Relaxed structures: Pm-3m LaAlO3(110) on R-3m Sb2Te3(0001)

4 cells of LaAlO3(110) on 5 of Sb2Te3(0001), with [001] along [10-10]; the film is strained by +0.3% and −1.8% in the plane and +0.7% along its normal. The learned potential PET-MAD placed the film on the substrate, for up to three pairs of terminations. DFT then relaxed up to 6 Å on each side of the interface, with the rest of the substrate held and the rest of the film rigid, and the same atoms of each slab alone.

The strained slab of Pm-3m LaAlO3(110) alone (28 Al, 28 La and 84 O atoms), relaxed in r2SCAN+rVV10:
140
Lattice="0 7.4168 0 -10.7052 -3.7084 0 0 0 32" pbc="T T F"
O -8.05 0.615 6.909
O -2.698 0.615 6.909
O -8.05 4.324 6.909
O -2.698 4.323 6.909
O -9.874 -1.239 7.78
O -4.521 -1.239 7.78
O -9.873 2.469 7.78
O -4.521 2.47 7.78
La -7.069 -1.239 7.863
La -7.069 2.47 7.862
La -1.716 2.47 7.864
La -1.716 6.178 7.862
Al -9.544 -3.093 7.974
Al -9.544 0.615 7.974
Al -4.191 0.615 7.974
Al -4.191 4.324 7.974
O -5.732 0.615 9.148
O -0.38 0.615 9.148
O -5.732 4.323 9.148
O -0.38 4.324 9.148
O -8.478 0.615 9.431
O -3.125 0.615 9.431
O -8.478 4.324 9.431
O -3.125 4.324 9.431
La -9.743 -1.239 10.638
O -7.018 -1.239 10.61
La -4.391 -1.239 10.637
Al -7.04 0.615 10.614
Al -1.688 0.615 10.614
La -9.744 2.47 10.637
O -7.018 2.469 10.61
La -4.391 2.47 10.637
O -1.665 2.47 10.609
Al -7.04 4.324 10.614
Al -1.688 4.324 10.614
O -1.665 6.178 10.611
O -5.666 0.615 11.923
O -0.313 0.615 11.923
O -5.666 4.324 11.923
O -0.313 4.323 11.923
O -8.331 0.615 12.022
O -2.978 0.615 12.022
O -8.331 4.324 12.022
O -2.978 4.323 12.022
Al -9.721 -3.093 13.313
O -9.719 -1.239 13.313
La -7.043 -1.24 13.313
O -4.366 -1.239 13.313
Al -9.721 0.615 13.313
Al -4.369 0.615 13.313
O -9.719 2.469 13.313
La -7.043 2.469 13.313
O -4.366 2.469 13.313
La -1.691 2.469 13.313
Al -4.369 4.324 13.313
La -1.691 6.177 13.313
O -8.383 0.615 14.656
O -5.707 0.615 14.657
O -3.031 0.615 14.656
O -0.354 0.615 14.657
O -8.383 4.323 14.656
O -5.707 4.323 14.657
O -3.031 4.324 14.656
O -0.354 4.323 14.657
La -9.72 -1.24 16
O -7.043 -1.239 16
La -4.367 -1.24 16
Al -7.045 0.615 15.999
Al -1.692 0.615 15.999
La -9.72 2.469 16
O -7.043 2.469 16
La -4.367 2.469 16
O -1.69 2.469 16
Al -7.045 4.323 15.999
Al -1.692 4.324 15.999
O -1.69 6.178 16
O -8.383 0.615 17.343
O -5.707 0.615 17.343
O -3.03 0.615 17.343
O -0.354 0.615 17.343
O -8.383 4.323 17.343
O -5.707 4.324 17.343
O -3.03 4.323 17.343
O -0.354 4.324 17.343
Al -9.721 -3.093 18.686
O -9.719 -1.239 18.687
La -7.043 -1.24 18.686
O -4.366 -1.239 18.687
Al -9.721 0.615 18.686
Al -4.369 0.615 18.686
O -9.719 2.469 18.687
La -7.043 2.469 18.686
O -4.366 2.469 18.687
La -1.691 2.469 18.686
Al -4.369 4.324 18.686
La -1.691 6.177 18.686
O -8.335 0.614 19.973
O -2.982 0.614 19.973
O -8.335 4.322 19.973
O -2.982 4.322 19.973
O -5.673 0.615 20.062
O -0.32 0.615 20.062
O -5.673 4.323 20.062
O -0.32 4.323 20.062
La -9.743 -1.236 21.349
La -4.391 -1.236 21.349
La -9.743 2.472 21.349
La -4.391 2.472 21.349
O -7.021 -1.239 21.375
Al -7.038 0.615 21.375
Al -1.686 0.615 21.375
O -7.021 2.469 21.375
O -1.669 2.469 21.375
Al -7.038 4.323 21.375
Al -1.686 4.323 21.375
O -1.669 6.177 21.375
O -8.472 0.613 22.564
O -3.119 0.613 22.564
O -8.472 4.322 22.564
O -3.119 4.322 22.564
O -5.728 0.615 22.828
O -0.375 0.615 22.828
O -5.728 4.323 22.828
O -0.375 4.323 22.828
Al -9.548 -3.093 24.02
Al -9.548 0.616 24.02
Al -4.195 0.616 24.02
Al -4.195 4.324 24.02
La -7.081 -1.236 24.098
La -7.081 2.472 24.098
La -1.729 2.472 24.098
La -1.729 6.18 24.098
O -9.877 -1.239 24.223
O -4.524 -1.239 24.223
O -9.877 2.47 24.223
O -4.524 2.47 24.223
O -8.039 0.615 25.084
O -2.687 0.615 25.084
O -8.039 4.324 25.084
O -2.687 4.324 25.084
